Relaxed surfaces of Ca3As2O8 (R-3m)

Miller indices refer to the conventional cell with roughly a = 5.4 Å, c = 18.9 Å. A slab's termination, or an adsorbate's site, needn't be the most stable one. Unless it was free, the lattice is the bulk crystal's, which may come from another functional.

A (11-23) slab (10 As, 15 Ca and 40 O atoms), relaxed in r2SCAN+rVV10 with the first 29 atoms held:
65
Lattice="7.0082 0 0 2.1188 9.198 0 0 0 29.0564" pbc="T T F"
O 3.183 4.11 11.898
Ca 2.771 0.976 12.03
O 4.477 7.04 12.161
O 0.734 2.241 12.507
O 1.778 6.843 12.543
As 4.673 3.767 12.564
O 4.807 2.098 12.784
Ca 6.444 6.587 13.039
Ca 6.106 0.208 13.519
O 7.742 4.697 13.774
As 0.868 3.029 13.994
O 5.882 9.15 14.015
O 4.807 4.555 14.051
O 3.183 8.953 14.397
Ca 2.771 5.819 14.528
O 2.358 2.685 14.66
O 6.668 2.488 15.042
O 7.742 7.084 15.006
As 4.673 8.61 15.062
O 4.807 6.941 15.282
Ca 4.325 2.232 15.538
Ca 6.106 5.051 16.017
O 5.624 0.342 16.273
O 2.688 0.2 16.549
O 3.763 4.795 16.513
As 7.877 7.872 16.493
O 1.064 4.598 16.895
Ca 0.652 1.464 17.027
O 2.358 7.528 17.158
O 2.341 1.421 7.723
O 3.09 4.078 8.835
Ca 3.262 8.938 8.754
As 2.643 2.457 8.991
O 7.956 8.882 9.062
O 5.221 7.988 9.281
O 1.095 2.494 9.797
Ca 4.736 5.526 9.787
As 6.78 8.041 9.938
O 2.808 6.654 10.014
O 3.763 1.763 10.079
O 6.959 6.361 10.197
Ca 6.083 1.667 10.647
Ca 1.346 4.647 10.77
O 2.89 9.089 11.24
O 5.841 4.208 11.398
As 2.976 7.413 11.511
O 6.847 8.756 11.499
As 2.565 4.226 17.545
O 5.702 2.882 17.557
O 6.708 7.431 17.658
O 2.652 2.55 17.816
Ca 4.195 6.991 18.286
Ca 4.348 0.773 18.41
O 5.591 5.277 18.859
O 6.668 0.677 18.977
O 2.733 4.984 19.043
As 5.769 3.597 19.119
Ca 7.813 6.112 19.269
O 4.446 9.144 19.26
O 7.329 3.65 19.776
O 4.593 2.757 19.994
As 2.898 9.181 20.065
O 2.452 7.56 20.222
Ca 2.279 2.7 20.302
O 1.082 1.02 21.334

A (10-11) slab (12 As, 18 Ca and 48 O atoms), relaxed in r2SCAN+rVV10 with the first 28 atoms held:
78
Lattice="7.0082 0 0 -2.7706 10.0416 0 0 0 28.7517" pbc="T T F"
Ca 2.119 2.063 12.087
Ca 4.238 7.084 12.087
Ca 5.792 3.471 12.997
Ca 0.902 8.492 12.997
O 4.155 1.204 13.131
O -0.734 6.225 13.131
O 0.082 1.465 13.299
O 1.126 3.94 13.299
O 2.201 6.486 13.299
O 3.245 8.96 13.299
O 3.825 4.301 13.533
O -1.064 9.321 13.533
As 2.335 4.929 13.939
As -2.554 9.95 13.939
As 4.021 1.261 14.813
As -0.868 6.281 14.813
O 2.531 1.889 15.219
O 4.65 6.91 15.219
O 5.23 2.25 15.452
O -0.734 4.725 15.452
O 0.341 7.271 15.452
O 1.385 9.746 15.452
O 2.201 4.986 15.621
O -2.688 10.007 15.621
Ca 0.565 2.719 15.755
Ca 2.683 7.74 15.755
Ca 4.238 4.127 16.664
Ca -0.652 9.147 16.664
Ca -2.705 10.03 8.19
O 5.942 1.957 8.455
O 1.043 6.962 8.533
O 3.841 7.615 8.456
O -0.578 9.367 8.547
Ca 3.671 1.425 8.632
O 4.07 4.307 8.575
O 1.516 2.033 8.742
Ca -1.354 6.174 8.651
O 0.113 4.5 8.981
O 2.206 9.575 8.956
As 2.292 7.862 9.138
As 0.135 2.863 9.263
As 3.908 4.103 10.22
As -0.787 9.136 10.204
O -2.328 9.733 10.556
O 4.127 2.457 10.668
O -0.816 7.514 10.677
O 2.313 7.586 10.834
O -0.029 2.609 10.946
O 2.41 4.364 10.907
O 5.073 5.104 10.964
Ca 0.68 5.679 11.081
O 0.363 9.987 11.094
Ca 5.528 0.636 11.249
Ca 5.718 0.533 17.502
O 1.104 1.224 17.658
Ca 0.786 5.532 17.671
O 3.403 6.107 17.788
O -0.943 6.846 17.845
O 1.496 8.601 17.805
O -0.846 3.625 17.918
O 2.283 3.697 18.075
O 4.348 8.754 18.084
O 3.795 1.477 18.196
As 2.254 2.074 18.548
As 4.568 7.107 18.531
As 1.332 8.348 19.488
As -0.826 3.349 19.614
O 6.269 1.636 19.796
O 1.354 6.711 19.771
O -0.049 9.178 20.009
Ca 2.821 5.037 20.101
Ca -2.204 9.786 20.12
O 2.045 1.844 20.205
O 0.424 4.248 20.218
O 4.405 6.904 20.177
O 4.634 3.596 20.296
O 2.533 9.254 20.297
Ca 4.172 1.181 20.562

A (11-20) slab (8 As, 12 Ca and 32 O atoms), relaxed in r2SCAN+rVV10 with the first 22 atoms held:
52
Lattice="7.0082 0 0 2.7706 8.4342 0 0 0 25.9584" pbc="T T F"
As 5.106 0.805 11.617
O 6.596 1.553 11.617
O 3.897 1.983 11.617
Ca 1.554 2.541 11.617
Ca 4.889 4.217 11.617
Ca 8.225 5.893 11.617
O 5.882 6.451 11.617
O 3.183 6.881 11.617
As 4.673 7.629 11.617
O 2.036 0.156 12.999
O 2.853 4.062 12.96
O 6.926 4.373 12.96
O 7.742 8.279 12.999
Ca 0 0 14.342
Ca 3.335 1.676 14.342
O 0.992 2.234 14.342
O 5.302 2.664 14.342
As 6.792 3.412 14.342
As 2.987 5.022 14.342
O 4.477 5.771 14.342
O 8.786 6.2 14.342
Ca 6.444 6.759 14.342
O 3.12 4.06 7.556
O 6.658 4.374 7.556
O 5.544 2.044 8.742
As 6.766 3.221 8.734
As 3.013 5.213 8.734
O 4.235 6.39 8.742
O 1.098 2.195 8.908
Ca 3.334 2.206 8.907
Ca 6.445 6.228 8.907
O 8.68 6.239 8.908
Ca 0 0 9.257
O 6.745 4.183 10.188
O 3.034 4.251 10.188
O 2.035 0.256 10.307
O 7.744 8.178 10.307
O 2.854 3.961 15.651
O 6.924 4.473 15.651
O 5.153 0.034 15.77
O 4.626 8.4 15.77
Ca 4.889 4.217 16.701
Ca 1.556 2.011 17.051
O 3.791 2.022 17.05
O 5.988 6.412 17.05
Ca 8.223 6.423 17.051
As 5.132 0.996 17.225
O 6.354 2.173 17.216
O 3.425 6.261 17.216
As 4.647 7.438 17.225
O 1.769 0.157 18.402
O 8.01 8.277 18.402

A (11-26) slab (10 As, 15 Ca and 40 O atoms), relaxed in r2SCAN+rVV10 with the first 33 atoms held:
65
Lattice="8.8776 0 0 -3.3452 8.8262 0 0 0 27.8078" pbc="T T F"
O 1.942 4.93 11.621
O 3.027 7.877 11.632
O 3.591 0.508 11.651
Ca 4.374 5.023 11.848
O 8.503 0.711 12.046
O 5.722 2.169 12.065
O 6.806 5.115 12.076
Ca 1.475 2.241 12.243
O 0.246 6.847 12.663
As 4.203 8.323 12.727
As 1.2 5.502 13.025
O 5.158 6.978 13.089
Ca 7.274 2.757 13.509
O 3.027 2.83 13.688
O 0.246 4.287 13.706
O -1.403 8.709 13.676
Ca 1.029 8.802 13.904
O 6.806 0.068 14.131
O 5.158 4.49 14.102
O 2.376 5.948 14.12
Ca -1.87 6.021 14.299
O 0.246 1.8 14.719
As 4.203 3.276 14.783
As 1.2 0.455 15.081
O 5.158 1.931 15.144
Ca 3.929 6.536 15.565
O 7.475 3.662 15.732
O -0.318 6.609 15.743
O 5.778 8.066 15.761
Ca 1.029 3.755 15.959
O 2.376 0.901 16.175
O 3.461 3.847 16.187
O 1.813 8.27 16.157
O 5.156 5.954 7.547
Ca 4.647 3.886 8.615
O 3.365 8.014 8.594
As 4.64 6.924 8.798
O 5.176 1.34 9.469
O 6.534 3.945 9.581
O 5.753 7.81 9.741
O 3.869 5.707 9.778
Ca 7.362 0.999 9.999
O -0.41 5.892 10.078
Ca 1.784 6.758 10.143
O 3.516 3.075 10.632
As -1.222 4.531 10.673
As 4.508 1.748 10.961
O -0.352 3.131 11.074
Ca -1.573 7.576 11.444
Ca 6.977 1.202 16.364
O 5.756 5.646 16.734
As 0.895 7.03 16.847
As 6.626 4.246 17.134
O 1.887 5.702 17.176
Ca 3.619 2.019 17.665
O 5.813 2.885 17.73
Ca -1.958 7.779 17.808
O 1.534 3.071 18.03
O -0.35 0.968 18.066
O -1.13 4.833 18.226
O 0.228 7.437 18.339
As 0.763 1.854 19.009
O 2.039 0.764 19.214
Ca 0.757 4.892 19.193
O 0.248 2.823 20.261
